Relaxed point defects in MgWO4 (C2/m)

Each is one defect in a periodic cell, named by the atoms that it adds and removes. Nearby atoms may have rearranged, and its site needn't be the most stable one. Unless it was free, the lattice is the bulk crystal's, which may come from another functional.

One interstitial Cl atom (ClMg32O128W32, charge -1), relaxed in r2SCAN:
193
Lattice="8.2219 9.2858 6.7125 -8.2219 9.2858 -6.7125 -4.1806 0 13.5065" pbc="T T T"
O -5.854 9.398 -4.315
O -5.358 12.59 -4.09
W -4.11 6.89 -3.329
Mg -6.474 9.281 -2.401
O -4.887 7.92 -2.045
O -4.952 10.705 -2.008
W -2.18 9.299 -0.637
O -6.526 9.288 -0.253
O -1.361 13.929 -0.261
O -1.313 1.439 -0.171
O -1.365 4.643 -0.216
O -6.483 6.108 -0.235
O -1.316 7.844 -0.172
O -1.32 10.758 -0.179
O -6.478 12.469 -0.172
O -1.321 17.097 -0.179
Mg -0.013 2.973 0.005
Mg -0.012 6.313 0.005
Mg -5.149 7.617 -0.01
Mg -5.155 10.958 0.017
O -3.835 12.474 0.209
O -3.852 6.106 0.292
O -3.791 9.296 0.276
W -2.971 4.644 0.7
W -8.132 9.304 0.665
W -2.964 13.93 0.659
O -0.198 3.222 2.047
O -0.198 6.063 2.047
O -5.388 7.89 2.027
O -5.362 10.7 2.048
O -0.244 12.526 2.019
O -0.245 15.331 2.019
Mg 1.327 4.643 2.408
O 2.368 9.177 2.398
O -7.944 9.31 2.435
Mg -3.836 9.276 2.417
O -2.789 13.93 2.43
Mg 1.287 13.928 2.42
O -2.748 4.643 2.464
O 2.862 5.984 2.623
O -2.304 10.619 2.646
O -2.302 1.344 2.667
O -2.299 7.944 2.667
O -7.44 12.597 2.665
O 2.667 12.529 2.815
O 2.665 15.328 2.815
W -1.051 2.343 3.394
W -1.05 6.942 3.393
W -6.218 6.986 3.368
W -6.2 11.59 3.395
W -1.058 11.623 3.371
W 4.113 11.682 3.383
W -1.057 16.234 3.37
O 0.193 1.338 4.123
O -4.958 5.987 4.071
O 0.195 7.946 4.122
O 0.201 10.625 4.085
O -4.953 12.589 4.126
O 0.203 17.23 4.084
O 0.68 4.642 4.326
O -4.48 9.298 4.334
Mg 1.748 9.291 4.311
Mg -3.423 13.929 4.349
O 0.568 13.926 4.328
Mg -3.445 4.643 4.385
Mg -8.586 9.293 4.362
O -1.891 3.236 4.737
O -1.891 6.05 4.736
O -7.027 7.908 4.705
O 3.27 7.867 4.705
O -7.047 10.705 4.738
O 3.336 10.652 4.668
O -1.909 12.507 4.716
O -1.909 15.351 4.716
W 0.875 4.642 6.096
W -4.287 9.293 6.104
W 6.042 9.271 6.077
W 0.859 13.927 6.076
O -8.571 6.155 6.328
O -3.38 1.42 6.549
O -3.504 4.643 6.538
O 1.747 6.098 6.542
O -3.382 7.862 6.547
O -8.608 9.291 6.511
O 1.697 9.283 6.46
O 1.737 12.459 6.477
O -3.463 13.929 6.492
O -3.44 17.092 6.55
O -3.438 10.761 6.55
O -8.566 12.469 6.586
Mg 3.066 7.614 6.73
Mg 3.074 10.955 6.703
Mg -2.1 12.249 6.745
Mg -2.099 15.607 6.745
Mg -2.129 2.987 6.768
Mg -2.128 6.298 6.768
Mg -7.226 7.584 6.756
Mg -7.246 10.95 6.775
O -0.765 1.483 6.937
O 4.39 6.101 6.922
O -5.788 6.186 6.856
O -0.767 7.806 6.936
O -0.785 10.726 6.934
O -0.787 17.134 6.934
O -0.726 4.642 7.01
O -5.888 9.277 7.034
O 4.431 9.275 6.989
O -5.933 12.472 6.966
O 4.368 12.469 7.003
O -0.735 13.928 7.013
W -10.214 9.314 7.427
W 0.09 9.269 7.378
W -5.065 13.929 7.413
W -5.143 4.644 7.454
Cl -7.493 4.643 8.566
O 2.834 10.681 8.74
O -2.248 3.219 8.796
O -2.247 6.067 8.795
O -7.487 7.825 8.829
O 2.86 7.871 8.761
O -7.446 10.684 8.804
O -2.322 12.506 8.766
O -2.322 15.35 8.767
O 0.278 9.263 9.148
Mg 4.385 9.295 9.13
Mg -0.794 13.928 9.148
O -4.685 4.648 9.198
Mg -0.758 4.643 9.16
Mg -5.932 9.251 9.178
O -4.874 13.93 9.183
O -4.386 1.36 9.399
O 0.78 5.977 9.377
O -4.384 7.929 9.399
O 5.92 7.954 9.359
O -4.402 10.619 9.392
O 0.738 12.584 9.373
O 0.736 15.275 9.372
W -3.139 2.363 10.131
W -3.138 6.923 10.13
W 2.022 6.981 10.108
W -8.295 11.58 10.142
W -3.155 11.619 10.12
W 2.005 11.585 10.081
W -3.155 16.238 10.12
O 3.267 5.98 10.839
O -1.91 10.609 10.841
O 3.266 12.583 10.785
O -1.909 17.247 10.841
O -1.901 1.349 10.859
O -1.899 7.934 10.859
O -7.05 12.586 10.867
O 3.743 9.272 11.047
O -1.539 13.925 11.026
O -7.049 3.263 11.097
Mg -5.525 4.644 11.103
O -1.4 4.642 11.084
O -7.049 6.023 11.096
O -6.526 9.323 11.103
Mg -0.364 9.279 11.075
Mg -5.518 13.928 11.102
O 1.195 10.663 11.418
O -3.974 3.238 11.49
O -3.973 6.048 11.491
O 1.175 7.867 11.451
O -4 12.503 11.47
O -3.999 15.355 11.469
W 3.935 9.276 12.817
W -1.205 13.927 12.774
W -1.213 4.642 12.853
O -0.35 12.414 13.043
O -0.386 9.281 13.224
O -0.342 6.099 13.299
Mg 0.975 7.622 13.488
Mg 0.997 10.987 13.469
Mg -4.164 12.255 13.505
Mg -4.163 15.602 13.505
O -2.854 1.475 13.647
O -2.855 7.814 13.647
O 2.434 12.388 13.57
O 2.291 6.103 13.68
O 2.334 9.293 13.747
O -2.858 10.734 13.739
O -2.861 17.127 13.739
O -2.814 4.642 13.775
O -2.775 13.928 13.761
W -1.992 9.26 14.14
O 0.776 7.887 15.518
O 0.737 10.747 15.543
Mg 2.289 9.32 15.891
O 3.821 7.955 16.104
W -0.074 6.991 16.856
O 1.17 5.983 17.58
O 1.697 9.246 17.816

One interstitial Cl atom (ClMg32O128W32, charge +1), loosely relaxed in r2SCAN:
193
Lattice="8.2219 9.2858 6.7125 -8.2219 9.2858 -6.7125 -4.1806 0 13.5065" pbc="T T T"
O -5.844 9.362 -4.316
O -5.299 5.975 -4.082
O -5.366 12.59 -4.077
O -8.049 7.998 -2.612
Mg -6.507 9.347 -2.409
O -4.988 7.91 -2.066
O -4.929 10.706 -2.008
W -2.221 9.243 -0.648
O -6.561 6.129 -0.354
O -6.55 9.319 -0.273
O -1.338 1.458 -0.231
O -1.374 4.703 -0.25
O -1.321 7.81 -0.202
O -1.392 10.714 -0.155
O -6.506 12.447 -0.167
O -1.358 13.931 -0.236
Mg -5.233 7.611 -0.083
O -1.296 17.118 -0.127
Mg -0.031 2.999 -0.012
Mg 0.025 6.327 0.02
Mg -5.168 10.972 -0.006
Mg -0.034 12.23 -0.02
O -3.917 6.103 0.173
O -3.847 9.199 0.244
O -3.88 12.533 0.295
W -2.989 4.687 0.65
W -8.13 9.329 0.691
W -2.967 13.992 0.667
O -5.596 7.755 1.935
O -0.244 3.281 2.018
O -5.397 10.649 2.027
O -0.1 12.533 2.025
O -0.193 6.127 2.083
O -0.133 15.357 2.07
Mg -4.104 8.974 2.335
Mg 1.436 13.997 2.314
O -2.804 4.724 2.416
Mg 1.329 4.659 2.412
O 2.414 9.389 2.425
O -2.751 14.122 2.431
O -7.927 9.467 2.457
Cl -2.835 10.996 2.534
O -2.299 1.351 2.644
O 2.898 5.976 2.612
O -2.374 7.974 2.571
O 2.859 12.577 2.658
O -1.405 10.392 3.143
W -6.266 11.588 3.341
W -1.065 2.375 3.363
W -6.294 6.935 3.413
W -1.065 7.078 3.354
W -1.047 16.254 3.37
W -0.442 11.958 3.698
O 0.143 8.166 4.049
O -5.01 12.633 3.993
O 0.204 1.397 4.084
O -4.989 6.001 4.124
O 0.711 4.646 4.332
Mg -3.431 4.681 4.332
O -4.611 8.977 4.274
O 0.642 13.662 4.281
Mg -3.422 13.954 4.332
Mg -8.605 9.33 4.361
Mg 1.879 9.257 4.362
O 0.744 10.918 4.416
O -1.909 3.282 4.697
O -1.856 6.154 4.696
O 3.288 7.844 4.703
O -7.164 7.86 4.711
O -7.014 10.723 4.75
O 3.429 10.696 4.746
O -1.798 12.55 4.751
O -1.78 15.319 4.75
W -4.325 9.211 6.026
W 0.881 4.638 6.099
W 6.042 9.26 6.076
W 0.853 13.897 6.103
O -3.478 10.729 6.287
O -3.451 1.497 6.526
O -3.461 4.702 6.474
O -8.577 6.072 6.497
O -8.621 9.335 6.509
O 1.731 9.292 6.5
O -3.446 13.93 6.471
O -3.369 17.141 6.534
O 1.762 6.082 6.568
O -3.39 7.844 6.59
O -8.545 12.505 6.633
O 1.8 12.542 6.646
Mg -2.114 2.991 6.735
Mg -7.299 7.616 6.749
Mg -2.172 12.186 6.741
Mg -2.067 6.323 6.755
Mg 3.064 7.615 6.751
Mg -7.236 10.98 6.778
Mg 3.124 10.952 6.767
Mg -2.082 15.629 6.772
O -0.822 1.442 6.88
O -5.943 6.145 6.938
O 4.421 6.152 6.856
O -0.801 10.718 6.891
O -5.892 12.473 6.946
O 4.42 12.478 6.942
O -0.737 4.654 6.996
O -0.722 7.809 6.958
O -5.885 9.262 7.002
O 4.441 9.262 7.006
O -0.706 13.905 7.039
O -0.733 17.101 7.065
W -5.059 4.703 7.407
W -10.226 9.336 7.423
W 0.106 9.292 7.386
W -5.049 13.939 7.405
O -2.326 12.482 8.742
O -2.33 3.242 8.764
O -2.27 6.072 8.798
O -7.467 7.904 8.772
O 2.842 7.85 8.778
O -7.416 10.72 8.812
O 2.881 10.685 8.774
O -2.302 15.304 8.787
Mg 4.388 9.285 9.142
Mg -0.789 4.648 9.153
O -4.852 4.751 9.174
Mg -5.911 9.287 9.158
O 0.276 9.339 9.155
O -4.847 13.918 9.174
Mg -0.806 13.851 9.163
O 0.691 3.266 9.316
O 0.737 12.522 9.349
O -4.401 17.2 9.345
O -4.364 1.327 9.429
O -4.416 7.927 9.401
O 5.891 7.935 9.378
O -4.351 10.592 9.38
O 0.789 5.932 9.457
O 0.704 15.162 9.46
W -3.138 2.365 10.14
W -8.263 7.023 10.142
W -3.141 6.961 10.127
W 2.029 6.971 10.144
W -8.284 11.603 10.148
W -3.143 11.624 10.127
W 2.015 11.581 10.103
W -3.146 16.234 10.102
O 3.236 12.632 10.806
O -6.99 15.27 10.84
O -1.906 17.269 10.792
O -1.884 1.391 10.893
O -7.019 3.384 10.851
O 3.299 6.021 10.906
O -7.002 6.069 10.902
O -1.914 7.987 10.854
O -1.882 10.655 10.866
O -7.057 12.609 10.904
O -1.436 4.544 11.08
Mg -5.484 4.702 11.103
O -6.569 9.253 11.087
Mg -0.355 9.307 11.088
O 3.73 9.283 11.05
O -1.459 13.795 11.054
Mg -5.496 13.927 11.096
O 1.174 7.905 11.446
O -4.013 3.26 11.462
O -3.938 6.065 11.493
O 1.196 10.709 11.47
O -4.027 12.492 11.465
O -3.959 15.35 11.471
W -1.222 4.641 12.845
W 3.944 9.297 12.814
W -1.215 13.882 12.814
O -0.368 6.13 13.207
O -0.392 9.309 13.236
O -0.348 12.445 13.319
Mg 0.963 7.622 13.476
Mg 1.008 10.968 13.502
Mg -4.154 15.619 13.503
O -2.887 1.495 13.681
O 2.283 6.104 13.693
O 2.347 9.282 13.743
O -2.89 10.74 13.68
O 2.302 12.517 13.709
O -2.81 13.925 13.743
O -2.836 17.136 13.703
O -2.821 4.657 13.78
O -2.842 7.834 13.778
W -1.988 9.316 14.165
O 0.752 7.891 15.501
O 0.829 10.718 15.543
Mg 2.321 9.282 15.891
W -0.036 6.975 16.853
W -0.02 11.619 16.871
O 1.696 9.179 17.812

One interstitial Cl atom (ClMg32O128W32, atomic moments summing to 0.8 μB), relaxed in r2SCAN:
193
Lattice="8.2219 9.2858 6.7125 -8.2219 9.2858 -6.7125 -4.1806 0 13.5065" pbc="T T T"
O -5.836 9.339 -4.301
O -5.346 5.986 -4.066
O -5.366 12.59 -4.082
W -4.104 6.997 -3.344
O -8.024 7.982 -2.613
Mg -6.477 9.318 -2.379
O -4.957 7.894 -2.01
O -4.897 10.69 -2.01
W -2.187 9.299 -0.631
O -6.481 12.414 -0.408
O -1.353 4.674 -0.273
O -1.336 1.48 -0.209
O -6.462 6.097 -0.175
O -1.309 7.857 -0.16
O -6.516 9.319 -0.227
O -1.331 10.771 -0.21
O -1.371 13.951 -0.227
O -1.269 17.144 -0.196
Mg -5.16 7.633 0.023
Mg -5.142 10.982 0.03
Mg -0.007 12.277 0.005
O -3.823 6.131 0.197
O -3.821 12.532 0.224
O -3.793 9.316 0.293
W -2.946 4.686 0.664
W -8.123 9.282 0.688
W -2.972 14.019 0.679
O -0.235 3.222 1.982
O -0.187 6.079 2.017
O -0.196 12.529 2.038
O -5.366 7.902 2.052
O -5.367 10.775 2.103
O -0.151 15.356 2.052
Mg 1.312 4.635 2.37
O -2.74 4.736 2.432
Mg -3.834 9.311 2.438
O 2.385 9.339 2.392
Mg 1.347 13.931 2.415
O -2.688 14.05 2.444
O -7.932 9.252 2.454
O 2.838 5.983 2.636
O -2.304 7.956 2.632
O 2.885 12.594 2.612
O -2.283 17.218 2.632
O -2.274 1.335 2.697
O -7.418 5.967 2.676
O -2.278 10.64 2.655
W -1.03 2.371 3.382
W -6.193 6.999 3.4
W -1.048 6.964 3.357
W -1.031 11.642 3.385
W -1.03 16.237 3.38
W -6.214 11.658 3.459
O 0.226 1.385 4.115
O -4.96 3.349 4.077
O -4.931 6.022 4.133
O 0.19 7.983 4.075
O 0.222 10.653 4.117
O 0.522 4.538 4.235
O -10.122 7.964 4.165
Mg -3.408 4.679 4.345
Mg 1.745 9.313 4.314
O -5.004 12.641 4.298
O 0.698 13.899 4.336
O -4.836 15.404 4.304
O -4.43 9.236 4.361
Mg -8.565 9.293 4.369
Mg -3.391 13.944 4.381
O -1.914 3.251 4.712
O -1.865 6.091 4.73
O -7.053 7.871 4.743
O 3.298 7.934 4.656
O 3.294 10.722 4.701
O -1.89 12.535 4.719
O -1.848 15.357 4.748
O -6.947 10.642 4.764
W 0.88 4.626 5.976
W -4.255 9.285 6.128
W 6.049 9.29 6.062
W 0.894 13.919 6.105
O 1.762 6.14 6.173
O -3.453 1.47 6.403
O -3.433 4.672 6.493
O -8.596 9.31 6.518
O 1.721 9.31 6.469
O -8.556 12.459 6.513
O -3.441 13.944 6.527
O -8.549 6.094 6.589
O -3.35 7.859 6.603
O -3.427 10.77 6.559
O 1.764 12.465 6.56
O -3.365 17.143 6.628
Mg -2.11 2.959 6.719
Mg 3.061 7.623 6.674
Mg 3.107 10.973 6.737
O 4.509 6.235 6.847
Mg -2.045 6.332 6.756
Mg -7.243 7.626 6.776
Mg -7.218 10.961 6.789
Mg -2.094 12.265 6.761
Mg -2.065 15.602 6.776
O -0.785 10.734 6.906
O -0.722 17.088 6.942
O -0.815 1.434 6.971
O -0.659 4.648 7.007
O -5.902 6.135 6.951
O -0.697 7.814 7.029
O -5.862 9.271 7.048
O 4.446 9.292 6.988
O 4.409 12.502 6.971
O -0.711 13.919 7.021
O -5.93 12.492 7.061
W -5.037 4.682 7.413
W -10.201 9.309 7.436
W 0.124 9.319 7.402
W -5.047 13.958 7.443
Cl 2.629 4.745 8.506
O -2.339 3.236 8.748
O 2.841 7.858 8.74
O -2.268 6.049 8.779
O -7.455 7.885 8.81
O -7.436 10.698 8.816
O 2.905 10.693 8.78
O -2.297 12.521 8.796
O -2.264 15.351 8.808
Mg 4.425 9.282 9.123
Mg -0.802 4.607 9.154
O -4.85 4.706 9.182
Mg -5.904 9.279 9.187
O 0.329 9.41 9.168
Mg -0.755 13.934 9.167
O -4.827 13.998 9.208
O -4.355 7.946 9.392
O -4.376 10.626 9.427
O 0.752 12.569 9.361
O -4.395 17.21 9.422
O 0.561 3.192 9.573
O 0.788 5.939 9.566
W -3.139 2.329 10.105
W -3.109 6.948 10.123
W -8.279 11.603 10.147
W -3.133 11.637 10.147
W 2.026 11.602 10.089
W -3.131 16.229 10.148
W 2.131 7.001 10.171
O -1.867 1.356 10.827
O -1.855 7.961 10.824
O -7.028 3.324 10.87
O -7.031 6.004 10.892
O -1.879 10.649 10.885
O -7.03 12.61 10.866
O 3.713 9.072 11.025
Mg -5.497 4.668 11.097
O -1.47 4.675 11.064
O -6.546 9.254 11.106
Mg -0.343 9.327 11.074
O -1.399 13.926 11.086
Mg -5.505 13.954 11.114
O -3.99 3.224 11.442
O 1.179 7.895 11.422
O -3.961 6.082 11.478
O 1.248 10.706 11.467
O -3.982 12.539 11.479
O -3.957 15.341 11.504
W -1.211 4.641 12.822
W 3.94 9.244 12.792
W -1.197 13.925 12.854
O -0.375 9.312 13.213
O -0.334 6.098 13.257
O -0.328 12.464 13.289
Mg -4.186 2.973 13.477
Mg -4.164 6.344 13.501
Mg 0.965 7.619 13.482
Mg 1.012 10.978 13.492
Mg -4.147 15.62 13.528
O -2.863 1.461 13.667
O 2.303 6.126 13.696
O -2.835 7.852 13.686
O 2.353 9.26 13.734
O -2.863 10.768 13.679
O 2.32 12.503 13.694
O -2.816 17.115 13.723
O -2.804 4.639 13.754
O -2.801 13.929 13.773
W -1.983 9.32 14.13
O 0.75 7.879 15.498
O 0.8 10.7 15.518
Mg 2.311 9.269 15.883
O 3.856 10.598 16.076
W -0.076 6.984 16.845
W -0.047 11.6 16.855
O 1.182 5.997 17.575
O 1.677 9.287 17.801
